Relaxed structures: P-3m1 MgCl2(0001) on Immm Na2PtO2(011)

6 cells of MgCl2(0001) on 4 of Na2PtO2(011), with [11-20] along [3-11]; the film is strained by +0.1% and −4.1% in the plane and +2.7% along its normal. The learned potential PET-MAD placed the film on the substrate, for up to three pairs of terminations. DFT then relaxed up to 6 Å on each side of the interface, with the rest of the substrate held and the rest of the film rigid, and the same atoms of each slab alone.

The interface (48 Cl, 24 Mg, 40 Na, 40 O and 20 Pt atoms), relaxed in r2SCAN+rVV10:
172
Lattice="-4.7039 5.1972 0 -7.8398 -5.1972 0 0 0 56" pbc="T T F"
Na -10.976 0.014 7.078
Na -7.84 0.014 7.078
Na -4.704 0.014 7.078
Na -1.568 0.014 7.078
O -7.841 -3.687 7.7
O -9.409 1.511 7.7
O -6.274 1.511 7.7
O -3.138 1.511 7.7
Pt -9.411 -2.516 8.303
Pt -6.275 -2.516 8.303
Pt -7.843 2.682 8.303
Pt -4.707 2.682 8.303
O -10.979 -1.329 8.889
O -7.844 -1.329 8.889
O -4.708 -1.329 8.889
O -6.276 3.868 8.889
Na -7.847 -4.961 9.651
Na -9.415 0.236 9.651
Na -6.279 0.236 9.651
Na -3.143 0.236 9.651
Na -7.841 -1.993 11.075
Na -4.705 -1.993 11.075
Na -6.273 3.204 11.075
Na -3.138 3.204 11.075
O -9.408 -0.443 11.818
O -6.272 -0.443 11.818
O -3.136 -0.443 11.818
O -4.704 4.754 11.818
Pt -10.976 0.749 12.396
Pt -7.84 0.749 12.396
Pt -4.704 0.749 12.396
Pt -1.568 0.749 12.396
O -7.84 -3.257 12.975
O -9.408 1.94 12.975
O -6.272 1.94 12.975
O -3.136 1.94 12.975
Na -9.408 -1.723 13.719
Na -6.272 -1.723 13.719
Na -3.136 -1.723 13.719
Na -4.704 3.474 13.719
Na -7.84 -3.959 15.156
Na -9.408 1.238 15.156
Na -6.272 1.238 15.156
Na -3.136 1.238 15.156
O -9.408 -2.425 15.901
O -6.272 -2.425 15.901
O -7.84 2.772 15.901
O -4.704 2.772 15.901
Pt -10.976 -1.233 16.48
Pt -7.84 -1.233 16.48
Pt -4.704 -1.233 16.48
Pt -6.272 3.964 16.48
O -9.408 -0.042 17.058
O -6.272 -0.042 17.058
O -3.136 -0.042 17.058
O -4.704 5.155 17.058
Na -6.272 -3.705 17.802
Na -7.84 1.492 17.802
Na -4.704 1.492 17.802
Na -1.568 1.492 17.802
Na -9.408 -0.744 19.24
Na -6.272 -0.744 19.24
Na -3.136 -0.744 19.24
Na -4.704 4.454 19.24
O -10.976 0.79 19.984
O -7.84 0.79 19.984
O -4.704 0.79 19.984
O -1.568 0.79 19.984
Pt -7.84 -3.215 20.563
Pt -9.408 1.982 20.563
Pt -6.272 1.982 20.563
Pt -3.136 1.982 20.563
O -9.407 -2.029 21.131
O -6.271 -2.031 21.135
O -3.136 -2.032 21.136
O -4.704 3.167 21.131
Na -10.976 -0.482 21.89
Na -7.838 -0.483 21.895
Na -4.701 -0.484 21.898
Na -1.567 -0.483 21.893
Na -9.395 -2.745 23.295
Na -6.261 -2.747 23.308
Na -7.833 2.449 23.312
Na -4.695 2.452 23.299
O -10.959 -1.184 24.054
O -7.825 -1.183 24.069
O -4.698 -1.186 24.073
O -6.263 4.009 24.059
Pt -12.532 -0.006 24.655
Pt -9.396 -0.006 24.674
Pt -6.261 -0.003 24.682
Pt -3.125 -0.003 24.663
O -1.554 1.173 25.243
O -6.262 -4.03 25.269
O -7.83 1.175 25.282
O -4.689 1.182 25.254
Na -7.836 -2.534 25.85
Na -3.124 2.675 25.839
Na -4.701 -2.527 25.873
Na -6.262 2.678 25.863
Cl -3.135 -1.558 28.425
Cl -8.867 0.173 28.448
Cl -4.434 4.493 28.428
Cl -6.524 -2.398 28.451
Cl -5.472 1.059 28.465
Cl -2.075 1.939 28.468
Mg -1.647 -0.105 29.821
Mg -10.796 0.744 29.813
Mg -7.41 1.613 29.841
Mg -8.459 -1.807 29.885
Mg -5.052 -0.946 29.859
Mg -4.019 2.502 29.875
Cl -8.019 -3.855 31.219
Cl -4.639 -2.981 31.225
Cl -3.567 0.475 31.241
Cl -5.957 3.087 31.245
Cl -10.393 -1.244 31.268
Cl -6.975 -0.384 31.269
Cl -6.601 -2.385 34.35
Cl -3.204 -1.519 34.35
Cl -8.953 0.214 34.35
Cl -5.556 1.08 34.35
Cl -2.159 1.946 34.35
Cl -4.51 4.545 34.35
Mg -8.53 -1.803 35.749
Mg -5.132 -0.937 35.749
Mg -1.735 -0.071 35.749
Mg -10.881 0.795 35.749
Mg -7.484 1.661 35.749
Mg -4.087 2.528 35.749
Cl -8.106 -3.821 37.147
Cl -4.709 -2.955 37.147
Cl -10.458 -1.222 37.147
Cl -7.061 -0.356 37.147
Cl -3.664 0.51 37.147
Cl -6.016 3.109 37.147
Cl -6.601 -2.385 40.354
Cl -3.204 -1.519 40.354
Cl -8.953 0.214 40.354
Cl -5.556 1.08 40.354
Cl -2.159 1.946 40.354
Cl -4.51 4.545 40.354
Mg -8.53 -1.803 41.753
Mg -5.132 -0.937 41.753
Mg -1.735 -0.071 41.753
Mg -10.881 0.795 41.753
Mg -7.484 1.661 41.753
Mg -4.087 2.528 41.753
Cl -8.106 -3.821 43.151
Cl -4.709 -2.955 43.151
Cl -10.458 -1.222 43.151
Cl -7.061 -0.356 43.151
Cl -3.664 0.51 43.151
Cl -6.016 3.109 43.151
Cl -6.671 -2.364 46.263
Cl -3.273 -1.498 46.263
Cl -9.023 0.234 46.263
Cl -5.625 1.1 46.263
Cl -2.228 1.967 46.263
Cl -4.58 4.565 46.263
Mg -8.601 -1.783 47.652
Mg -5.204 -0.917 47.652
Mg -1.806 -0.051 47.652
Mg -10.953 0.815 47.652
Mg -7.555 1.681 47.652
Mg -4.158 2.548 47.652
Cl -8.175 -3.8 49.055
Cl -4.778 -2.934 49.055
Cl -10.527 -1.202 49.055
Cl -7.13 -0.335 49.055
Cl -3.732 0.531 49.055
Cl -6.084 3.129 49.055

The strained slab of P-3m1 MgCl2(0001) alone (48 Cl and 24 Mg atoms), relaxed in r2SCAN+rVV10:
72
Lattice="-4.7039 5.1972 0 -7.8398 -5.1972 0 0 0 33.6" pbc="T T F"
Cl -6.519 -2.406 6.504
Cl -3.121 -1.54 6.504
Cl -8.87 0.193 6.504
Cl -5.473 1.059 6.504
Cl -2.076 1.925 6.504
Cl -4.428 4.524 6.504
Mg -8.448 -1.822 7.906
Mg -5.051 -0.956 7.906
Mg -1.653 -0.09 7.906
Mg -10.8 0.776 7.906
Mg -7.402 1.643 7.906
Mg -4.005 2.509 7.906
Cl -8.024 -3.841 9.299
Cl -4.627 -2.975 9.299
Cl -10.376 -1.242 9.299
Cl -6.979 -0.376 9.299
Cl -3.581 0.49 9.299
Cl -5.933 3.089 9.299
Cl -6.598 -2.38 12.391
Cl -3.2 -1.514 12.391
Cl -8.949 0.218 12.391
Cl -5.552 1.084 12.391
Cl -2.155 1.951 12.391
Cl -4.507 4.549 12.391
Mg -8.526 -1.799 13.79
Mg -5.129 -0.933 13.79
Mg -1.731 -0.067 13.79
Mg -10.878 0.8 13.79
Mg -7.481 1.666 13.79
Mg -4.083 2.532 13.79
Cl -8.103 -3.817 15.188
Cl -4.706 -2.95 15.188
Cl -10.455 -1.218 15.188
Cl -7.058 -0.352 15.188
Cl -3.66 0.514 15.188
Cl -6.012 3.113 15.188
Cl -6.598 -2.38 18.395
Cl -3.2 -1.514 18.395
Cl -8.949 0.218 18.395
Cl -5.552 1.084 18.395
Cl -2.155 1.951 18.395
Cl -4.507 4.549 18.395
Mg -8.526 -1.799 19.793
Mg -5.129 -0.933 19.793
Mg -1.731 -0.067 19.793
Mg -10.878 0.8 19.793
Mg -7.481 1.666 19.793
Mg -4.083 2.532 19.793
Cl -8.103 -3.817 21.192
Cl -4.706 -2.95 21.192
Cl -10.455 -1.218 21.192
Cl -7.058 -0.352 21.192
Cl -3.66 0.514 21.192
Cl -6.012 3.113 21.192
Cl -6.667 -2.36 24.303
Cl -3.27 -1.494 24.303
Cl -9.019 0.239 24.303
Cl -5.622 1.105 24.303
Cl -2.225 1.971 24.303
Cl -4.576 4.569 24.303
Mg -8.597 -1.779 25.693
Mg -5.2 -0.913 25.693
Mg -1.803 -0.047 25.693
Mg -10.949 0.82 25.693
Mg -7.552 1.686 25.693
Mg -4.155 2.552 25.693
Cl -8.171 -3.796 27.096
Cl -4.774 -2.929 27.096
Cl -10.523 -1.197 27.096
Cl -7.126 -0.331 27.096
Cl -3.729 0.535 27.096
Cl -6.081 3.134 27.096
